Relaxed surfaces of SrFe2As2 (I4/mmm)

Miller indices refer to the conventional cell with roughly a = 4.0 Å, c = 12.7 Å. A slab's termination, or an adsorbate's site, needn't be the most stable one. Unless it was free, the lattice is the bulk crystal's, which may come from another functional.

A (103) slab (16 As, 16 Fe and 8 Sr atoms), relaxed in r2SCAN:
40
Lattice="7.9459 0 0 1.745 8.6929 0 0 0 25.5224" pbc="T T F"
Fe 1.948 2.205 8.023
Fe 5.921 2.205 8.023
As 3.836 8.501 8.139
As 7.809 8.501 8.139
As 3.922 3.428 8.453
As 7.895 3.428 8.453
Sr 1.908 6.047 8.569
Sr 5.881 6.047 8.569
Fe 4.082 0.955 9.111
Fe 8.055 0.955 9.111
Fe 3.882 8.281 10.578
Fe 7.855 8.281 10.578
As 3.972 5.889 11.093
As 7.945 5.889 11.093
Sr 2.064 3.242 11.281
Sr 6.037 3.242 11.281
As 0.158 0.617 11.549
As 4.13 0.617 11.549
Fe 1.988 6.934 12.037
Fe 5.961 6.934 12.037
Fe 4.052 5.549 13.486
Fe 8.025 5.549 13.486
As 4.137 3.173 13.974
As 8.11 3.173 13.974
Sr 2.231 0.547 14.241
Sr 6.204 0.547 14.241
As 2.068 6.594 14.429
As 6.041 6.594 14.429
Fe 2.158 4.202 14.945
Fe 6.131 4.202 14.945
Fe 4.186 2.835 16.411
Fe 8.159 2.835 16.411
Sr 4.132 6.436 16.953
Sr 8.105 6.436 16.953
As 0.373 0.362 17.069
As 4.346 0.362 17.069
As 2.204 3.982 17.383
As 6.176 3.982 17.383
Fe 2.347 1.585 17.5
Fe 6.32 1.585 17.5
